Relaxed crystal structures

BaCa(O2)2 (C2/m), relaxed in HSE06:
{"group": "C2/m", "cell": {"a": 7.883, "b": 3.479, "c": 7.154, "beta": 118.19}, "sites": [["Ba", "2a", 0, 0, 0], ["Ca", "2c", 0, 0, 0.5], ["O", "4i", 0.3833, 0, 0.2131], ["O", "4i", 0.5942, 0, 0.3352]]}

Ba7Pb(O2)8 (I4/mmm), relaxed in HSE06:
{"group": "I4/mmm", "cell": {"a": 7.551, "c": 13.794}, "sites": [["Pb", "2a", 0, 0, 0], ["Ba", "2b", 0, 0, 0.5], ["Ba", "4c", 0, 0.5, 0], ["Ba", "8f", 0.25, 0.25, 0.25], ["O", "4e", 0, 0, 0.2016], ["O", "4e", 0, 0, 0.3079], ["O", "8g", 0, 0.5, 0.1971], ["O", "16m", 0.2437, 0.2437, 0.053]]}

BaCu2O4 (I41/a), relaxed in HSE06:
{"group": "I4_1/a", "origin": 2, "cell": {"a": 6.269, "c": 9.411}, "sites": [["Ba", "4b", 0, 0.25, 0.625], ["Cu", "8c", 0, 0, 0], ["O", "16f", 0.2435, 0.1049, 0.0814]]}

BaAu2O4 (Cmmm), relaxed in HSE06:
{"group": "Cmmm", "cell": {"a": 5.909, "b": 7.103, "c": 5.931}, "sites": [["Ba", "2a", 0, 0, 0], ["Au", "4j", 0, 0.2601, 0.5], ["O", "8m", 0.25, 0.25, 0.2752]]}
